Relaxed structures from a DFT study of the reaction O-Hf(NEtMe)3* → O-HfH(NEtMe)2* + MeN=CHMe (β-hydride elimination; following O-H* + Hf(NEtMe)4 → O-Hf(NEtMe)3* + HNEtMe; the grafted Hf is bonded to two O of the surface) on hydroxylated monoclinic HfO2(-111), with 2.3 terminal OH and 2.3 bridging OH per nm²

They can include metastable forms and reference structures, such as a clean host or a free molecule. Learned potentials proposed many of the starting structures, and made any amorphous part.

A slab (C6H28Hf37N2O78), relaxed in r2SCAN+rVV10 with the first 45 atoms held:
151
Lattice="11.8704 0 0 -4.9449 11.0328 0 0 0 30" pbc="T T F"
H 5.751 0.775 6.004
H 0.148 4.439 6
H 6.411 8.122 6.001
O 6.536 0.742 6.556
O 0.933 4.409 6.553
O 7.196 8.091 6.554
H 7.313 2.317 6.789
H 1.708 5.995 6.787
H -3.897 9.674 6.787
O 7.827 3.063 7.194
O 2.221 6.74 7.193
O -3.384 10.418 7.194
O 10.59 0.437 7.717
O 4.985 4.115 7.717
O -0.62 7.793 7.717
O 4.18 0.523 7.891
O -1.425 4.201 7.891
O 4.84 7.878 7.891
O 1.743 1.992 8.309
Hf 9.5 2.307 8.263
O 8.008 5.67 8.308
Hf 3.895 5.984 8.263
O 2.403 9.348 8.307
Hf -1.71 9.662 8.263
Hf 6.26 0.164 8.485
O 8.253 0.694 8.528
Hf 3.756 2.563 8.468
Hf 0.655 3.841 8.484
O 2.648 4.372 8.528
Hf -1.849 6.241 8.467
Hf 6.92 7.519 8.484
O -2.957 8.05 8.527
Hf 4.416 9.918 8.467
Hf 0.508 0.409 8.787
Hf 6.774 4.087 8.787
Hf 1.168 7.764 8.787
O 5.817 2.116 9.188
O 0.213 5.793 9.187
O 6.478 9.47 9.187
O -0.556 2.245 9.378
O 5.71 5.923 9.378
O 0.104 9.6 9.378
O 8.502 3.201 9.728
O 2.897 6.879 9.728
O -2.708 10.556 9.728
O 3.697 2.76 10.43
O -1.908 6.457 10.442
O 4.363 10.118 10.432
O 6.608 0.144 10.785
O 1.004 3.829 10.788
O 7.287 7.506 10.805
O 0.207 0.291 10.941
O 6.475 3.982 10.936
O 0.864 7.66 10.946
Hf 5.493 1.975 11.289
Hf -0.132 5.668 11.322
Hf 6.157 9.327 11.293
Hf -0.268 2.277 11.535
Hf 6.002 5.963 11.54
O 4.223 0.415 11.628
O -1.387 4.083 11.601
O 4.885 7.771 11.608
Hf 0.391 9.634 11.581
O 9.626 1.673 11.671
Hf 8.512 3.486 11.748
O 4.02 5.367 11.669
Hf 2.902 7.179 11.745
O -1.585 9.034 11.699
Hf -2.69 10.847 11.75
Hf 8.358 0.115 11.977
Hf 2.754 3.808 11.963
Hf -2.812 7.451 12.034
O 1.775 1.791 12.342
O 8.037 5.467 12.367
O 2.434 9.156 12.354
O 7.229 1.943 12.495
O 1.628 5.639 12.506
O -3.969 9.303 12.53
O 4.56 3.022 12.827
O 5.205 10.346 12.844
O -1.069 6.635 12.897
O -0.277 2.55 13.562
O 5.984 6.231 13.573
O 0.378 9.891 13.608
O 8.801 3.482 13.894
O 3.201 7.204 13.908
O 2.425 3.685 14.042
O -2.399 10.889 13.952
O 3.092 11.026 14.081
O -3.171 7.334 14.16
Hf 1.473 1.698 14.485
Hf 7.733 5.343 14.488
Hf 2.102 9.038 14.502
O 5.606 1.432 14.757
Hf 7.597 1.93 14.801
Hf 4.501 3.258 14.779
O 0.002 5.044 14.816
Hf 1.988 5.602 14.787
O 6.253 8.755 14.761
Hf -3.661 9.311 14.75
Hf 5.133 10.57 14.803
O 0.221 0.109 14.952
Hf -1.267 3.432 15.042
O 6.515 3.788 15.005
Hf -1.108 6.812 14.983
Hf 4.988 7.155 15.024
O 0.921 7.43 15.032
Hf -0.604 10.932 15.107
O 9.668 1.559 15.426
O 4.07 5.269 15.402
O -1.482 8.929 15.391
O 3.263 1.763 15.516
O 9.483 5.23 15.542
O 3.919 9.016 15.568
O 0.437 2.674 16.084
O 6.678 6.394 16.114
O 1.139 10.087 16.088
H 0.968 3.417 16.479
H 7.187 7.12 16.518
H 1.644 10.828 16.513
O 7.326 1.368 16.744
O 1.793 4.914 16.713
O -3.74 8.911 16.771
H -1.27 10.765 17.01
H 2.636 4.828 17.167
H 8.132 1.333 17.266
N -1.112 7.028 17.366
H -0.925 4.245 17.53
H 0.55 8.353 17.542
Hf -1.975 9.013 17.465
H 9.054 5.9 17.811
H 0.961 6.665 17.754
C 0.188 7.406 17.971
C -1.832 6.084 18.245
C -1.126 4.758 18.473
H -0.157 4.886 18.956
H -1.74 4.104 19.094
H 0.093 7.522 19.057
H -1.985 6.558 19.229
H 7.219 9.549 19.164
H 0.119 10.112 19.208
N -1.897 9.525 19.458
H 7.726 7.936 19.676
C 7.618 8.975 20.002
C -0.661 10.09 19.975
H 4.141 0.093 20.314
C -2.928 9.543 20.479
H 6.885 8.993 20.809
H -0.275 9.512 20.828
H -3.083 10.575 20.834
H -2.58 8.975 21.358

A slab (C6H28Hf37N2O78), relaxed in r2SCAN+rVV10 with the first 45 atoms held:
151
Lattice="11.8704 0 0 -4.9449 11.0328 0 0 0 30" pbc="T T F"
H 5.751 0.775 6.004
H 0.148 4.439 6
H 6.411 8.122 6.001
O 6.536 0.742 6.556
O 0.933 4.409 6.553
O 7.196 8.091 6.554
H 7.313 2.317 6.789
H 1.708 5.995 6.787
H -3.897 9.674 6.787
O 7.827 3.063 7.194
O 2.221 6.74 7.193
O -3.384 10.418 7.194
O 10.59 0.437 7.717
O 4.985 4.115 7.717
O -0.62 7.793 7.717
O 4.18 0.523 7.891
O -1.425 4.201 7.891
O 4.84 7.878 7.891
O 1.743 1.992 8.309
Hf 9.5 2.307 8.263
O 8.008 5.67 8.308
Hf 3.895 5.984 8.263
O 2.403 9.348 8.307
Hf -1.71 9.662 8.263
Hf 6.26 0.164 8.485
O 8.253 0.694 8.528
Hf 3.756 2.563 8.468
Hf 0.655 3.841 8.484
O 2.648 4.372 8.528
Hf -1.849 6.241 8.467
Hf 6.92 7.519 8.484
O -2.957 8.05 8.527
Hf 4.416 9.918 8.467
Hf 0.508 0.409 8.787
Hf 6.774 4.087 8.787
Hf 1.168 7.764 8.787
O 5.817 2.116 9.188
O 0.213 5.793 9.187
O 6.478 9.47 9.187
O -0.556 2.245 9.378
O 5.71 5.923 9.378
O 0.104 9.6 9.378
O 8.502 3.201 9.728
O 2.897 6.879 9.728
O -2.708 10.556 9.728
O 3.697 2.76 10.43
O -1.908 6.457 10.442
O 4.363 10.118 10.432
O 6.608 0.144 10.785
O 1.005 3.829 10.788
O 7.287 7.506 10.805
O 0.208 0.292 10.941
O 6.474 3.982 10.936
O 0.864 7.66 10.946
Hf 5.493 1.975 11.29
Hf -0.131 5.668 11.322
Hf 6.157 9.327 11.293
Hf -0.268 2.277 11.535
Hf 6.002 5.963 11.539
O 4.223 0.415 11.628
O -1.386 4.083 11.601
O 4.885 7.771 11.608
Hf 0.391 9.634 11.581
O 9.626 1.673 11.67
Hf 8.512 3.486 11.747
O 4.02 5.367 11.668
Hf 2.901 7.179 11.745
O -1.585 9.034 11.699
Hf -2.69 10.847 11.75
Hf 8.358 0.115 11.977
Hf 2.754 3.808 11.963
Hf -2.813 7.451 12.034
O 1.775 1.791 12.343
O 8.037 5.467 12.367
O 2.434 9.155 12.353
O 7.229 1.943 12.495
O 1.628 5.639 12.506
O -3.968 9.303 12.529
O 4.559 3.022 12.828
O 5.205 10.347 12.844
O -1.069 6.635 12.897
O -0.276 2.549 13.562
O 5.984 6.228 13.573
O 0.378 9.891 13.607
O 8.802 3.482 13.894
O 3.201 7.203 13.908
O 2.425 3.685 14.044
O -2.399 10.89 13.953
O 3.092 11.027 14.08
O -3.171 7.333 14.16
Hf 1.473 1.697 14.485
Hf 7.733 5.343 14.488
Hf 2.102 9.038 14.501
Hf -3.663 9.311 14.75
O 5.606 1.432 14.756
Hf 7.596 1.93 14.801
Hf 4.501 3.257 14.78
O 0.002 5.042 14.812
Hf 1.988 5.603 14.788
O 6.252 8.754 14.757
Hf 5.133 10.57 14.802
O 0.22 0.109 14.952
Hf -1.267 3.431 15.042
O 6.515 3.787 15.005
Hf -1.106 6.809 14.98
Hf 4.987 7.154 15.023
O 0.921 7.43 15.032
Hf -0.603 10.931 15.109
O 9.668 1.559 15.426
O 4.069 5.268 15.403
O -1.485 8.929 15.386
O 3.263 1.761 15.519
O 9.485 5.229 15.543
O 3.919 9.015 15.567
O 0.437 2.675 16.086
O 6.679 6.394 16.112
O 1.144 10.087 16.084
H 0.967 3.419 16.481
H 7.187 7.122 16.514
H 1.646 10.827 16.513
O 7.328 1.369 16.743
O 1.788 4.928 16.718
O -3.747 8.914 16.772
H -1.249 10.754 17.021
H 2.63 4.84 17.173
H 8.134 1.335 17.265
N -1.109 7.025 17.365
Hf -1.974 9.003 17.456
H -0.909 4.243 17.551
H 0.514 8.399 17.561
H 9.064 5.887 17.806
H 0.974 6.724 17.758
C 0.175 7.436 17.979
C -1.828 6.082 18.248
C -1.112 4.765 18.489
H -0.142 4.906 18.967
H -1.719 4.113 19.119
H 0.073 7.539 19.067
H -1.994 6.564 19.225
H 0.843 0.269 19.418
N -1.988 9.502 19.442
H -3.955 8.824 19.607
H 0.025 10.05 19.653
C -3.255 9.458 20.166
C -0.908 10.069 20.223
C -3.906 10.823 20.379
H 3.858 0.083 20.5
H 7.017 10.716 20.912
H 1.676 0.453 20.966
H -3.104 8.963 21.138
H -0.745 9.504 21.153

A slab (C6H28Hf37N2O78), relaxed in r2SCAN+rVV10 with the first 45 atoms held:
151
Lattice="11.8704 0 0 -4.9449 11.0328 0 0 0 30" pbc="T T F"
H 5.751 0.775 6.004
H 0.148 4.439 6
H 6.411 8.122 6.001
O 6.536 0.742 6.556
O 0.933 4.409 6.553
O 7.196 8.091 6.554
H 7.313 2.317 6.789
H 1.708 5.995 6.787
H -3.897 9.674 6.787
O 7.827 3.063 7.194
O 2.221 6.74 7.193
O -3.384 10.418 7.194
O 10.59 0.437 7.717
O 4.985 4.115 7.717
O -0.62 7.793 7.717
O 4.18 0.523 7.891
O -1.425 4.201 7.891
O 4.84 7.878 7.891
O 1.743 1.992 8.309
Hf 9.5 2.307 8.263
O 8.008 5.67 8.308
Hf 3.895 5.984 8.263
O 2.403 9.348 8.307
Hf -1.71 9.662 8.263
Hf 6.26 0.164 8.485
O 8.253 0.694 8.528
Hf 3.756 2.563 8.468
Hf 0.655 3.841 8.484
O 2.648 4.372 8.528
Hf -1.849 6.241 8.467
Hf 6.92 7.519 8.484
O -2.957 8.05 8.527
Hf 4.416 9.918 8.467
Hf 0.508 0.409 8.787
Hf 6.774 4.087 8.787
Hf 1.168 7.764 8.787
O 5.817 2.116 9.188
O 0.213 5.793 9.187
O 6.478 9.47 9.187
O -0.556 2.245 9.378
O 5.71 5.923 9.378
O 0.104 9.6 9.378
O 8.502 3.201 9.728
O 2.897 6.879 9.728
O -2.708 10.556 9.728
O 3.697 2.76 10.43
O -1.908 6.457 10.443
O 4.363 10.118 10.432
O 6.608 0.144 10.785
O 1.005 3.829 10.788
O 7.287 7.506 10.806
O 0.208 0.291 10.942
O 6.474 3.982 10.937
O 0.864 7.66 10.946
Hf 5.493 1.975 11.289
Hf -0.131 5.668 11.322
Hf 6.157 9.327 11.293
Hf -0.267 2.277 11.535
Hf 6.002 5.963 11.539
O 4.223 0.415 11.627
O -1.387 4.083 11.6
O 4.885 7.771 11.608
Hf 0.391 9.634 11.581
O 9.626 1.673 11.67
Hf 8.513 3.486 11.747
O 4.02 5.367 11.668
Hf 2.901 7.179 11.745
O -1.585 9.033 11.699
Hf -2.69 10.847 11.75
Hf 8.358 0.115 11.977
Hf 2.754 3.808 11.963
Hf -2.813 7.45 12.034
O 1.775 1.791 12.343
O 8.037 5.467 12.367
O 2.434 9.156 12.353
O 7.229 1.943 12.495
O 1.628 5.639 12.506
O -3.969 9.303 12.53
O 4.559 3.021 12.828
O 5.205 10.346 12.844
O -1.068 6.635 12.897
O -0.276 2.55 13.562
O 5.985 6.229 13.573
O 0.378 9.892 13.608
O 8.802 3.482 13.894
O 3.201 7.203 13.908
O 2.425 3.685 14.045
O -2.398 10.89 13.953
O 3.092 11.026 14.08
O -3.172 7.333 14.16
Hf 1.474 1.697 14.484
Hf 7.733 5.343 14.488
Hf 2.103 9.038 14.5
O 5.606 1.432 14.757
Hf 7.596 1.93 14.8
Hf 4.5 3.256 14.781
O 0.002 5.043 14.813
Hf 1.987 5.604 14.788
O 6.253 8.754 14.759
Hf -3.662 9.312 14.75
Hf 5.133 10.57 14.802
O 0.221 0.109 14.949
Hf -1.267 3.431 15.041
O 6.515 3.787 15.004
Hf -1.108 6.811 14.98
Hf 4.988 7.154 15.023
O 0.92 7.431 15.03
Hf -0.603 10.93 15.111
O 9.669 1.559 15.425
O 4.07 5.268 15.402
O -1.487 8.929 15.388
O 3.263 1.76 15.52
O 9.485 5.229 15.543
O 3.919 9.015 15.567
O 0.438 2.675 16.085
O 6.678 6.393 16.113
O 1.145 10.087 16.084
H 0.967 3.418 16.48
H 7.187 7.119 16.517
H 1.648 10.828 16.512
O 7.329 1.368 16.743
O 1.789 4.931 16.718
O -3.746 8.921 16.774
H -1.246 10.754 17.028
H 2.633 4.844 17.171
H 8.136 1.333 17.263
N -1.111 7.028 17.366
H -0.887 4.249 17.546
H 0.511 8.405 17.55
Hf -1.978 9.005 17.464
H 0.976 6.731 17.743
H 9.072 5.878 17.811
C 0.177 7.441 17.97
C -1.82 6.078 18.25
C -1.094 4.766 18.485
H -0.126 4.911 18.965
H -1.698 4.108 19.114
H 0.084 7.541 19.058
H -1.986 6.557 19.228
H -4.119 9.328 19.503
N -2.025 9.497 19.455
H -0.019 10.032 19.583
C -3.291 9.589 20.167
C -0.905 10.011 20.228
H 3.846 0.027 20.507
H -3.469 10.61 20.537
H -3.338 8.912 21.029
H -0.414 8.161 21.251
C -0.588 9.213 21.489
H 0.308 9.607 21.973
H -1.402 9.263 22.212

A slab (C6H28Hf37N2O78), relaxed in r2SCAN+rVV10 with the first 45 atoms held:
151
Lattice="11.8704 0 0 -4.9449 11.0328 0 0 0 30" pbc="T T F"
H 5.751 0.775 6.004
H 0.148 4.439 6
H 6.411 8.122 6.001
O 6.536 0.742 6.556
O 0.933 4.409 6.553
O 7.196 8.091 6.554
H 7.313 2.317 6.789
H 1.708 5.995 6.787
H -3.897 9.674 6.787
O 7.827 3.063 7.194
O 2.221 6.74 7.193
O -3.384 10.418 7.194
O 10.59 0.437 7.717
O 4.985 4.115 7.717
O -0.62 7.793 7.717
O 4.18 0.523 7.891
O -1.425 4.201 7.891
O 4.84 7.878 7.891
O 1.743 1.992 8.309
Hf 9.5 2.307 8.263
O 8.008 5.67 8.308
Hf 3.895 5.984 8.263
O 2.403 9.348 8.307
Hf -1.71 9.662 8.263
Hf 6.26 0.164 8.485
O 8.253 0.694 8.528
Hf 3.756 2.563 8.468
Hf 0.655 3.841 8.484
O 2.648 4.372 8.528
Hf -1.849 6.241 8.467
Hf 6.92 7.519 8.484
O -2.957 8.05 8.527
Hf 4.416 9.918 8.467
Hf 0.508 0.409 8.787
Hf 6.774 4.087 8.787
Hf 1.168 7.764 8.787
O 5.817 2.116 9.188
O 0.213 5.793 9.187
O 6.478 9.47 9.187
O -0.556 2.245 9.378
O 5.71 5.923 9.378
O 0.104 9.6 9.378
O 8.502 3.201 9.728
O 2.897 6.879 9.728
O -2.708 10.556 9.728
O 3.697 2.76 10.43
O -1.908 6.457 10.442
O 4.362 10.118 10.432
O 6.608 0.144 10.785
O 1.004 3.829 10.788
O 7.287 7.506 10.806
O 0.207 0.291 10.941
O 6.474 3.982 10.937
O 0.864 7.66 10.946
Hf 5.493 1.975 11.289
Hf -0.131 5.668 11.322
Hf 6.157 9.327 11.293
Hf -0.268 2.277 11.535
Hf 6.002 5.963 11.539
O 4.223 0.415 11.627
O -1.387 4.083 11.6
O 4.885 7.771 11.608
Hf 0.391 9.634 11.581
O 9.626 1.673 11.67
Hf 8.512 3.486 11.747
O 4.02 5.367 11.668
Hf 2.901 7.179 11.746
O -1.585 9.033 11.699
Hf -2.69 10.847 11.749
Hf 8.358 0.115 11.977
Hf 2.754 3.808 11.963
Hf -2.812 7.45 12.033
O 1.775 1.791 12.342
O 8.037 5.467 12.367
O 2.433 9.156 12.354
O 7.229 1.943 12.496
O 1.628 5.639 12.507
O -3.969 9.303 12.529
O 4.559 3.021 12.827
O 5.205 10.347 12.844
O -1.068 6.634 12.897
O -0.277 2.549 13.562
O 5.984 6.229 13.573
O 0.378 9.892 13.608
O 8.801 3.481 13.894
O 3.2 7.204 13.909
O 2.425 3.685 14.043
O -2.399 10.889 13.952
O 3.092 11.026 14.081
O -3.17 7.334 14.159
Hf 1.473 1.697 14.484
Hf 7.732 5.343 14.488
Hf 2.101 9.038 14.502
Hf -3.662 9.31 14.748
O 5.605 1.432 14.758
Hf 7.596 1.93 14.801
Hf 4.5 3.257 14.78
O 0.001 5.044 14.816
Hf 1.987 5.603 14.787
O 6.253 8.755 14.757
Hf 5.133 10.57 14.803
O 0.221 0.108 14.953
Hf -1.267 3.431 15.041
O 6.515 3.787 15.005
Hf -1.108 6.812 14.982
Hf 4.988 7.155 15.024
O 0.92 7.431 15.031
Hf -0.604 10.93 15.109
O 9.668 1.559 15.426
O 4.07 5.268 15.401
O -1.484 8.931 15.393
O 3.263 1.761 15.518
O 9.483 5.229 15.542
O 3.919 9.016 15.568
O 0.437 2.674 16.084
O 6.678 6.395 16.113
O 1.14 10.087 16.088
H 0.969 3.416 16.479
H 7.187 7.123 16.515
H 1.645 10.829 16.512
O 7.327 1.367 16.744
O 1.793 4.919 16.715
O -3.744 8.904 16.768
H -1.269 10.763 17.018
H 2.636 4.832 17.168
H 8.134 1.33 17.264
N -1.116 7.029 17.366
H -0.88 4.264 17.525
H 0.537 8.367 17.543
Hf -1.983 9.01 17.468
H 0.961 6.682 17.748
H 9.059 5.888 17.808
C 0.182 7.415 17.969
C -1.829 6.079 18.244
C -1.111 4.759 18.47
H -0.155 4.892 18.977
H -1.731 4.089 19.07
H 0.089 7.525 19.057
H -1.988 6.551 19.228
H 7.18 9.494 19.192
H 0.069 10.135 19.251
N -1.93 9.483 19.472
H 7.716 7.856 19.573
C 7.594 8.864 19.981
C -0.709 10.054 20.017
H 4.066 0.033 20.408
C -2.959 9.416 20.493
H 6.867 8.806 20.791
H -0.307 9.443 20.839
H -3.128 10.418 20.919
H -2.6 8.793 21.33

A slab (C6H28Hf37N2O78), relaxed in r2SCAN+rVV10 with the first 45 atoms held:
151
Lattice="11.8704 0 0 -4.9449 11.0328 0 0 0 30" pbc="T T F"
H 5.751 0.775 6.004
H 0.148 4.439 6
H 6.411 8.122 6.001
O 6.536 0.742 6.556
O 0.933 4.409 6.553
O 7.196 8.091 6.554
H 7.313 2.317 6.789
H 1.708 5.995 6.787
H -3.897 9.674 6.787
O 7.827 3.063 7.194
O 2.221 6.74 7.193
O -3.384 10.418 7.194
O 10.59 0.437 7.717
O 4.985 4.115 7.717
O -0.62 7.793 7.717
O 4.18 0.523 7.891
O -1.425 4.201 7.891
O 4.84 7.878 7.891
O 1.743 1.992 8.309
Hf 9.5 2.307 8.263
O 8.008 5.67 8.308
Hf 3.895 5.984 8.263
O 2.403 9.348 8.307
Hf -1.71 9.662 8.263
Hf 6.26 0.164 8.485
O 8.253 0.694 8.528
Hf 3.756 2.563 8.468
Hf 0.655 3.841 8.484
O 2.648 4.372 8.528
Hf -1.849 6.241 8.467
Hf 6.92 7.519 8.484
O -2.957 8.05 8.527
Hf 4.416 9.918 8.467
Hf 0.508 0.409 8.787
Hf 6.774 4.087 8.787
Hf 1.168 7.764 8.787
O 5.817 2.116 9.188
O 0.213 5.793 9.187
O 6.478 9.47 9.187
O -0.556 2.245 9.378
O 5.71 5.923 9.378
O 0.104 9.6 9.378
O 8.502 3.201 9.728
O 2.897 6.879 9.728
O -2.708 10.556 9.728
O 3.696 2.756 10.43
O -1.909 6.453 10.44
O 4.363 10.118 10.432
O 6.607 0.144 10.788
O 1.006 3.824 10.788
O 7.287 7.508 10.804
O 0.208 0.291 10.94
O 6.474 3.981 10.936
O 0.864 7.662 10.948
Hf 5.493 1.972 11.287
Hf -0.129 5.667 11.316
Hf 6.158 9.329 11.293
Hf -0.269 2.275 11.532
Hf 6 5.963 11.537
O 4.222 0.414 11.628
O -1.385 4.083 11.603
O 4.885 7.772 11.605
Hf 0.386 9.638 11.603
O 9.624 1.675 11.664
Hf 8.512 3.488 11.746
O 4.019 5.366 11.663
Hf 2.901 7.18 11.743
O -1.585 9.031 11.697
Hf -2.686 10.841 11.755
Hf 8.359 0.118 11.973
Hf 2.756 3.807 11.96
Hf -2.816 7.452 12.026
O 1.776 1.781 12.348
O 8.037 5.468 12.363
O 2.431 9.16 12.351
O 7.225 1.943 12.498
O 1.63 5.638 12.501
O -3.967 9.307 12.533
O 4.563 3.019 12.824
O 5.209 10.355 12.841
O -1.063 6.638 12.885
O -0.279 2.539 13.56
O 5.982 6.226 13.568
O 0.361 9.894 13.636
O 8.799 3.478 13.892
O 3.209 7.2 13.9
O 2.422 3.684 14.036
O -2.389 10.874 13.986
O -3.162 7.338 14.144
O 3.096 11.029 14.074
Hf 1.469 1.691 14.475
Hf 7.729 5.345 14.483
Hf 2.103 9.041 14.483
O 6.253 8.752 14.738
O 5.598 1.426 14.795
Hf 7.596 1.927 14.797
Hf 4.503 3.258 14.771
O 0.005 5.041 14.804
Hf 1.991 5.602 14.778
Hf -3.657 9.296 14.766
Hf 5.136 10.567 14.8
O 0.226 0.102 14.98
Hf -1.268 3.433 15.034
O 6.516 3.783 14.997
Hf -1.098 6.815 14.954
Hf 4.99 7.156 15.021
O 0.925 7.43 14.997
Hf -0.609 10.932 15.215
O 9.669 1.561 15.423
O 4.066 5.263 15.4
O 3.256 1.77 15.5
O 9.489 5.241 15.514
O -1.505 8.911 15.473
O 3.925 9.015 15.559
O 0.43 2.682 16.09
O 6.676 6.388 16.1
O 1.192 10.092 16.071
H 0.958 3.439 16.467
H 7.182 7.115 16.512
H 1.71 10.831 16.486
O 7.349 1.366 16.748
O 1.774 4.934 16.712
O -3.783 8.814 16.765
H 1.79 0.514 17.155
H 2.61 4.85 17.18
H 8.167 1.333 17.251
H 0.535 8.375 17.29
N -1.016 6.927 17.362
N -1.197 10.8 17.5
H -0.798 4.852 17.647
Hf -2.051 8.795 17.558
H 3.28 2.488 17.816
H 1.069 6.781 17.774
H -2.431 5.478 17.869
C 0.25 7.497 17.879
C 2.517 0.475 17.971
C -1.381 5.681 18.08
H 0.678 10.272 18.338
H 5.242 0.947 18.477
C 2.717 1.879 18.522
C -0.131 10.975 18.517
H 1.741 2.344 18.669
H -2.902 10.906 18.774
H 0.168 7.781 18.938
H 3.239 1.873 19.478
H -2.265 8.671 19.454
H -0.524 10.797 19.524
C -1.154 5.676 19.585
H -0.094 5.7 19.842
H -1.567 4.753 19.995
H -1.65 6.521 20.065

A molecule (C3H7N), relaxed in r2SCAN+rVV10:
11
C3H7N
C -1.479 -0.701 -0.879
C -0.381 -0.297 0.041
N 0.523 0.518 -0.301
C 1.543 0.84 0.67
H -1.47 -1.783 -1.032
H -1.377 -0.198 -1.839
H -2.451 -0.458 -0.442
H -0.391 -0.749 1.048
H 1.415 0.325 1.633
H 1.546 1.919 0.842
H 2.522 0.585 0.259
